Relaxed structures from a DFT study of Te on O's site in HfO2 (P21/c)

They can include metastable forms and reference structures, such as a clean host or a free molecule. Learned potentials proposed many of the starting structures, and made any amorphous part.

A periodic cell (Hf48O95Te, charge +2), relaxed in r2SCAN:
144
Lattice="-4.2421 10.3633 -5.2226 4.2421 10.3633 5.2226 11.0983 -5.1817 -5.2226" pbc="T T T"
Hf 7.557 7.79 -8.9
O 6.092 6.467 -7.908
O 6.543 3.823 -7.677
O 6.627 9.153 -7.72
O 8.478 1.698 -7.054
O 3.336 6.937 -6.987
O 8.435 7.023 -7.039
Hf -0.019 7.989 -6.751
Hf 5.022 2.773 -6.729
Hf 5.065 7.963 -6.715
Hf 7.272 0.204 -6.331
Hf 2.186 5.39 -6.31
Hf 7.296 10.61 -6.291
Hf 7.215 5.314 -6.213
O 9.039 9.511 -6.091
O 3.984 9.553 -6.067
O 9.006 -0.854 -6.045
O 3.91 4.317 -6.021
O 8.939 4.141 -5.897
O -1.103 9.612 -5.94
O 10.831 6.511 -5.39
O 0.71 11.699 -5.384
O 10.987 -3.795 -5.313
O 5.72 1.337 -5.341
O 10.832 1.363 -5.339
O 0.606 6.491 -5.324
O 5.695 6.502 -5.292
O 5.723 11.708 -5.32
O 10.831 11.689 -5.339
O 1.312 8.906 -5.208
O 6.195 3.85 -5.074
O 6.24 9.014 -5.108
O 8.015 0.898 -4.424
O 2.912 5.974 -4.379
O 8.058 6.063 -4.443
O 2.88 11.147 -4.38
O 8.037 11.213 -4.415
Hf 0.076 10.147 -4.217
Hf 9.748 10.115 -4.151
Hf 9.698 -0.147 -4.144
Hf 4.638 4.95 -4.093
Hf 9.78 4.951 -4.137
Hf 4.663 10.134 -4.117
Hf 9.75 15.313 -4.099
Hf 6.87 2.407 -3.689
Hf 11.986 2.388 -3.707
Hf 1.809 7.479 -3.685
Hf 6.866 7.549 -3.69
Hf 11.981 7.553 -3.708
Hf 11.926 12.635 -3.714
Hf 6.848 12.731 -3.705
Hf 1.857 12.798 -3.703
O -1.594 8.484 -3.58
O -1.632 13.711 -3.532
O 8.604 -1.72 -3.427
O 3.482 3.414 -3.406
O 8.577 3.506 -3.358
O 3.524 8.579 -3.445
O 8.591 8.623 -3.43
O 3.553 13.817 -3.424
O 8.56 13.808 -3.445
Te -2.285 10.507 -3.195
O 0.358 11.661 -2.757
O 5.322 1.274 -2.74
O 10.407 1.281 -2.724
O 0.19 6.42 -2.713
O 5.299 6.427 -2.699
O 10.425 6.435 -2.731
O 5.276 11.608 -2.716
O 10.374 11.56 -2.728
O 5.293 16.828 -2.717
O 5.805 -1.235 -2.537
O 0.681 3.915 -2.491
O 5.789 3.929 -2.481
O 10.933 3.935 -2.514
O 0.744 9.085 -2.529
O 5.803 9.1 -2.491
O 10.911 9.083 -2.521
O 0.67 14.311 -2.524
O 5.822 14.305 -2.501
O 7.642 1.754 -1.8
O 12.705 1.757 -1.785
O 2.502 6.913 -1.773
O 7.618 6.896 -1.798
O 12.738 6.911 -1.801
O 2.54 12.138 -1.76
O 7.567 12.07 -1.811
O 2.476 17.323 -1.752
O 2.478 1.725 -1.698
Hf -0.906 2.822 -1.535
Hf 4.219 2.812 -1.522
Hf 9.36 2.844 -1.513
Hf -0.893 7.946 -1.522
Hf 4.239 7.976 -1.515
Hf 9.337 7.981 -1.529
Hf -0.847 13.203 -1.541
Hf 4.261 13.17 -1.501
Hf 6.534 0.224 -1.182
Hf 1.31 0.161 -1.147
Hf 1.323 5.4 -1.091
Hf 6.445 5.396 -1.073
Hf 11.571 5.405 -1.091
Hf 1.368 10.599 -1.089
Hf 6.428 10.559 -1.073
Hf 1.338 15.76 -1.095
O 3.059 4.348 -0.839
O 8.162 4.322 -0.781
O 13.323 4.354 -0.811
O 3.076 9.516 -0.834
O 8.158 9.489 -0.804
O 3.072 14.708 -0.84
O 4.863 6.502 -0.096
O 9.997 6.52 -0.112
O 4.87 11.688 -0.09
O 5.355 3.841 0.113
O 0.188 3.937 0.095
O 10.492 3.859 0.1
O 0.255 9.041 0.078
O 5.358 9.01 0.123
O 10.475 9.029 0.096
O 0.241 14.197 0.084
O 5.365 14.19 0.125
O 0.274 19.387 0.128
O 2.031 6.012 0.837
O 7.182 6.045 0.839
O 12.306 6.056 0.819
O 2.047 11.206 0.815
O 7.167 11.218 0.841
O 2.014 16.325 0.829
Hf 3.778 4.969 1.071
Hf 8.931 4.991 1.087
Hf 3.783 10.145 1.077
Hf 8.901 10.155 1.083
Hf 3.783 15.32 1.08
Hf 6.006 7.548 1.529
Hf 11.12 7.572 1.518
Hf 5.991 12.728 1.542
O 2.63 8.616 1.787
O 7.712 8.657 1.836
O 2.627 13.783 1.781
O 4.428 6.444 2.5
O 4.432 11.596 2.51
O 4.933 9.112 2.727
Hf 3.336 7.976 3.696

A periodic cell (Hf48O95Te), relaxed in r2SCAN:
144
Lattice="-4.2421 10.3633 -5.2226 4.2421 10.3633 5.2226 11.0983 -5.1817 -5.2226" pbc="T T T"
Hf 7.752 7.625 -8.984
O 6.167 6.373 -7.97
O 6.613 9.208 -7.797
O 6.587 3.82 -7.72
O 8.469 1.728 -7.002
O 3.373 6.907 -7.009
Hf 5.126 7.96 -6.751
Hf 0.007 8.014 -6.741
Hf 7.3 0.193 -6.319
Hf 2.202 5.395 -6.313
Te 8.253 7.352 -6.25
Hf 2.199 10.551 -6.304
Hf 7.379 10.602 -6.337
Hf 7.057 5.063 -6.201
O 9.33 9.833 -6.168
O 3.908 9.474 -6.057
O 9.045 -0.85 -6.046
O 3.914 4.301 -6.04
O 8.928 4.278 -5.981
O -1.187 9.523 -6.011
O 10.849 -3.815 -5.334
O 5.717 1.279 -5.345
O 10.838 1.351 -5.329
O 5.597 6.422 -5.293
O 0.631 6.537 -5.336
O 10.984 6.565 -5.329
O 0.627 11.697 -5.33
O 5.754 11.688 -5.346
O 10.918 11.781 -5.298
O 1.115 9.038 -5.1
O 6.163 9.047 -5.097
O 6.1 3.704 -5.042
O 7.992 0.797 -4.375
O 2.873 6 -4.361
O 2.93 11.193 -4.405
O 8.034 11.188 -4.4
O -2.186 11.251 -4.344
Hf 9.787 10.172 -4.161
Hf 9.757 -0.192 -4.136
Hf 4.602 4.964 -4.071
Hf 9.672 4.952 -4.086
Hf 4.659 10.119 -4.137
Hf -0.454 10.177 -4.121
Hf 9.738 15.319 -4.138
O 7.786 5.689 -3.999
Hf 1.829 12.747 -3.763
Hf 11.975 2.413 -3.706
Hf 6.876 7.519 -3.698
Hf 12.017 7.548 -3.683
Hf 1.75 7.567 -3.689
Hf 6.833 12.724 -3.728
Hf 11.992 12.748 -3.683
Hf 6.865 2.318 -3.647
O 3.557 13.773 -3.479
O 8.569 13.774 -3.452
O 8.617 -1.77 -3.444
O 8.655 3.299 -3.449
O 3.466 3.418 -3.403
O 3.48 8.615 -3.425
O 8.611 8.637 -3.447
O -1.646 8.677 -3.39
O -1.52 13.786 -3.432
O 5.288 1.233 -2.707
O 10.431 1.285 -2.72
O 5.259 6.432 -2.685
O 0.178 6.46 -2.711
O 10.39 6.451 -2.74
O 5.272 11.602 -2.727
O 10.402 11.594 -2.725
O 0.237 11.677 -2.728
O 5.301 16.802 -2.722
O 0.881 14.436 -2.586
O 5.806 -1.262 -2.505
O 0.694 3.947 -2.498
O 5.779 3.91 -2.481
O 10.884 3.96 -2.516
O 0.668 9.142 -2.493
O 5.789 9.089 -2.502
O 10.928 9.1 -2.518
O 5.81 14.29 -2.507
O 2.478 1.742 -1.758
O 12.672 1.848 -1.766
O 2.474 6.949 -1.766
O 12.717 6.93 -1.786
O 7.545 12.067 -1.813
O 2.471 12.163 -1.776
O 2.52 17.339 -1.797
O 7.592 1.736 -1.744
O 7.558 7.012 -1.723
Hf -0.885 2.821 -1.53
Hf 4.216 2.808 -1.502
Hf 9.349 2.787 -1.52
Hf -0.906 8.008 -1.508
Hf 4.229 7.976 -1.519
Hf 9.327 8.002 -1.532
Hf 9.234 13.07 -1.529
Hf 4.235 13.179 -1.522
Hf -0.449 13.307 -1.538
Hf 1.315 0.223 -1.063
Hf 1.321 5.42 -1.084
Hf 6.458 5.401 -1.112
Hf 11.539 5.408 -1.101
Hf 6.405 10.546 -1.086
Hf 1.365 10.575 -1.066
Hf 1.394 15.867 -1.071
O 8.193 4.355 -0.863
O 3.058 4.358 -0.821
O 13.292 4.369 -0.844
O 3.085 9.526 -0.82
O 8.169 9.535 -0.83
O 3.102 14.742 -0.839
O 4.872 6.52 -0.1
O 9.972 6.517 -0.122
O 4.86 11.698 -0.111
O 5.37 3.846 0.086
O 10.477 3.842 0.094
O 0.262 3.873 0.093
O 5.372 9.021 0.116
O 10.468 9.007 0.099
O 0.21 9.053 0.099
O 5.371 14.199 0.112
O 0.389 14.266 0.121
O 0.248 19.437 0.137
O 2.042 6.043 0.846
O 7.167 6.016 0.832
O 12.258 6.017 0.816
O 7.162 11.215 0.821
O 2.117 16.451 0.828
O 2.102 11.207 0.85
Hf 3.797 5.004 1.075
Hf 8.915 4.983 1.073
Hf 3.808 10.15 1.105
Hf 8.895 10.144 1.077
Hf 3.818 15.338 1.089
Hf 6.015 7.56 1.514
Hf 11.124 7.555 1.524
Hf 5.995 12.729 1.533
O 2.63 8.629 1.779
O 7.739 8.632 1.79
O 2.647 13.814 1.783
O 4.428 6.492 2.515
O 4.431 11.626 2.512
O 4.938 9.13 2.736
Hf 3.356 8.013 3.701

A periodic cell (Hf48O95Te, charge -1, net moment 1 μB), relaxed in r2SCAN:
144
Lattice="-4.2421 10.3633 -5.2226 4.2421 10.3633 5.2226 11.0983 -5.1817 -5.2226" pbc="T T T"
Hf 7.769 7.629 -8.969
O 6.173 6.376 -7.967
O 6.623 9.204 -7.783
O 6.59 3.825 -7.728
O 8.473 1.719 -7.01
O 3.375 6.91 -7.007
Hf -0.017 8.007 -6.738
Hf 5.135 7.962 -6.748
Hf 7.302 0.193 -6.317
Hf 2.201 5.399 -6.312
Hf 2.201 10.554 -6.298
Hf 7.372 10.61 -6.317
Hf 7.057 5.073 -6.214
Te 8.308 7.328 -6.244
O 3.912 9.474 -6.064
O 9.27 9.846 -6.131
O 9.047 -0.853 -6.039
O 3.92 4.309 -6.045
O 8.918 4.257 -5.974
O -1.191 9.525 -6.01
O 10.853 -3.812 -5.327
O 5.721 1.28 -5.343
O 10.837 1.349 -5.33
O 5.601 6.424 -5.299
O 0.631 6.537 -5.337
O 11.006 6.576 -5.318
O 0.622 11.699 -5.337
O 5.742 11.697 -5.339
O 10.896 11.783 -5.297
O 6.105 3.705 -5.053
O 1.112 9.039 -5.096
O 6.16 9.045 -5.096
O 7.999 0.798 -4.376
O 2.877 6.003 -4.363
O 2.935 11.189 -4.415
O 8.018 11.201 -4.376
O -2.174 11.266 -4.346
Hf 9.777 10.171 -4.154
Hf 9.764 -0.195 -4.13
Hf 4.607 4.965 -4.079
Hf 9.674 4.962 -4.094
Hf 4.654 10.126 -4.137
Hf -0.442 10.182 -4.109
Hf 9.742 15.32 -4.139
O 7.78 5.687 -3.992
Hf 1.802 12.753 -3.753
Hf 6.872 2.322 -3.653
Hf 11.977 2.413 -3.707
Hf 6.881 7.524 -3.706
Hf 1.747 7.567 -3.688
Hf 12.007 7.551 -3.688
Hf 6.825 12.732 -3.72
Hf 11.999 12.739 -3.693
O 8.659 3.303 -3.451
O 3.592 13.743 -3.499
O 8.621 -1.769 -3.441
O 3.468 3.42 -3.413
O 3.48 8.614 -3.428
O 8.606 8.639 -3.435
O -1.648 8.686 -3.385
O -1.514 13.832 -3.423
O 8.568 13.779 -3.449
O 5.292 1.236 -2.71
O 10.427 1.287 -2.723
O 5.259 6.433 -2.694
O 0.178 6.457 -2.712
O 10.382 6.455 -2.733
O 5.281 11.594 -2.72
O 10.402 11.598 -2.72
O 0.24 11.652 -2.724
O 1.015 14.438 -2.682
O 5.299 16.799 -2.721
O 5.798 -1.265 -2.498
O 0.695 3.945 -2.495
O 5.785 3.911 -2.504
O 10.883 3.968 -2.517
O 0.673 9.128 -2.487
O 5.789 9.089 -2.5
O 10.917 9.099 -2.496
O 5.82 14.296 -2.502
O 2.48 1.744 -1.762
O 7.594 1.74 -1.75
O 12.662 1.862 -1.765
O 2.48 6.944 -1.773
O 12.718 6.929 -1.783
O 7.544 12.078 -1.798
O 2.485 12.154 -1.782
O 2.502 17.334 -1.804
O 7.556 7.019 -1.723
Hf -0.436 13.406 -1.564
Hf -0.885 2.82 -1.528
Hf 4.221 2.809 -1.513
Hf 9.35 2.79 -1.522
Hf -0.906 8.009 -1.508
Hf 4.229 7.984 -1.522
Hf 9.326 8.002 -1.522
Hf 9.24 13.073 -1.532
Hf 4.233 13.182 -1.529
Hf 1.317 0.226 -1.062
Hf 1.322 5.421 -1.085
Hf 6.463 5.4 -1.128
Hf 11.539 5.411 -1.099
Hf 6.406 10.547 -1.083
Hf 1.353 10.596 -1.069
Hf 1.349 15.823 -1.085
O 8.201 4.362 -0.875
O 3.054 4.356 -0.83
O 13.293 4.374 -0.84
O 3.081 9.523 -0.819
O 8.172 9.541 -0.825
O 3.098 14.722 -0.832
O 4.882 6.524 -0.113
O 9.976 6.52 -0.117
O 4.866 11.702 -0.11
O 5.371 3.844 0.038
O 10.482 3.847 0.093
O 0.268 3.875 0.101
O 5.374 9.023 0.117
O 10.468 9.009 0.113
O 0.206 9.055 0.101
O 5.377 14.204 0.113
O 0.252 19.439 0.135
O 0.41 14.288 0.172
O 7.171 6.012 0.819
O 12.261 6.021 0.821
O 2.053 6.058 0.832
O 2.12 11.223 0.847
O 7.162 11.214 0.829
O 2.121 16.463 0.819
Hf 3.823 5.015 1.056
Hf 8.91 4.975 1.074
Hf 8.895 10.144 1.084
Hf 3.807 10.151 1.101
Hf 3.803 15.336 1.081
Hf 6.016 7.55 1.519
Hf 11.122 7.556 1.532
Hf 5.992 12.732 1.532
O 2.623 8.641 1.781
O 7.738 8.63 1.787
O 2.647 13.818 1.794
O 4.404 6.505 2.496
O 4.432 11.628 2.515
O 4.936 9.134 2.736
Hf 3.355 8.011 3.701
